Relaxed crystal structures

NaNi3F12 (R-3), relaxed in r2SCAN+U:
{"group": "R-3", "cell": {"a": 4.812, "c": 27.912}, "sites": [["Ni", "3a", 0, 0, 0], ["Ni", "6c", 0, 0, 0.2571], ["Na", "3b", 0, 0, 0.5], ["F", "18f", 0.6872, 0.6553, 0.0379], ["F", "18f", 0.6549, 0.0338, 0.1117]]}

NaNi3F12 (P-1), relaxed in r2SCAN+U:
{"group": "P-1", "cell": {"a": 4.726, "b": 4.76, "c": 9.73, "alpha": 89.59, "beta": 75.9, "gamma": 118.78}, "sites": [["Ni", "1a", 0, 0, 0], ["Ni", "2i", 0.4964, 0.7555, 0.7731], ["Na", "1g", 0, 0.5, 0.5], ["F", "2i", 0.5955, 0.5997, 0.1145], ["F", "2i", 0.2554, 0.9774, 0.1121], ["F", "2i", 0.8944, 0.2647, 0.1105], ["F", "2i", 0.4258, 0.9056, 0.3321], ["F", "2i", 0.7346, 0.4919, 0.333], ["F", "2i", 0.1431, 0.2213, 0.335]]}

Ca2Ni3F15 (R3), relaxed in r2SCAN+U:
{"group": "R3", "cell": {"a": 4.964, "c": 35.287}, "sites": [["Ni", "3a", 0, 0, 0], ["Ni", "3a", 0, 0, 0.3941], ["Ni", "3a", 0, 0, 0.1964], ["Ca", "3a", 0, 0, 0.7972], ["Ca", "3a", 0, 0, 0.5949], ["F", "9b", 0.2901, 0.3154, 0.028], ["F", "9b", 0.3511, 0.9811, 0.0893], ["F", "9b", 0.0383, 0.7317, 0.1672], ["F", "9b", 0.9631, 0.2691, 0.226], ["F", "9b", 0.3875, 0.0365, 0.304]]}

Ca2Ni3F15 (P1), relaxed in r2SCAN+U:
{"group": "P1", "cell": {"a": 4.841, "b": 5.022, "c": 12.013, "alpha": 88.95, "beta": 79.82, "gamma": 119.77}, "sites": [["Ni", "1a", 0, 0, 0], ["Ni", "1a", 0.2335, 0.6301, 0.1759], ["Ni", "1a", 0.6168, 0.8241, 0.5878], ["Ca", "1a", 0.4258, 0.2186, 0.3877], ["Ca", "1a", 0.8047, 0.4278, 0.7833], ["F", "1a", 0.2414, 0.2832, 0.0824], ["F", "1a", 0.6249, 0.9551, 0.0869], ["F", "1a", 0.9768, 0.6801, 0.0844], ["F", "1a", 0.1814, 0.9028, 0.2712], ["F", "1a", 0.8757, 0.3159, 0.2615], ["F", "1a", 0.4668, 0.5797, 0.262], ["F", "1a", 0.6985, 0.574, 0.5056], ["F", "1a", 0.9352, 0.1463, 0.4928], ["F", "1a", 0.3464, 0.8004, 0.5021], ["F", "1a", 0.5324, 0.0729, 0.6718], ["F", "1a", 0.2973, 0.503, 0.6853], ["F", "1a", 0.8875, 0.8475, 0.6745], ["F", "1a", 0.7595, 0.7286, 0.9145], ["F", "1a", 0.3522, 0.0449, 0.9091], ["F", "1a", 0.0287, 0.3008, 0.9119]]}

Cd2Ni3F15 (R3), relaxed in r2SCAN+U:
{"group": "R3", "cell": {"a": 4.9, "c": 35.1}, "sites": [["Ni", "3a", 0, 0, 0], ["Ni", "3a", 0, 0, 0.3949], ["Ni", "3a", 0, 0, 0.1967], ["Cd", "3a", 0, 0, 0.7973], ["Cd", "3a", 0, 0, 0.5958], ["F", "9b", 0.2958, 0.3168, 0.0283], ["F", "9b", 0.3408, 0.9812, 0.0903], ["F", "9b", 0.0271, 0.7204, 0.1675], ["F", "9b", 0.973, 0.2801, 0.2265], ["F", "9b", 0.3795, 0.0342, 0.3039]]}
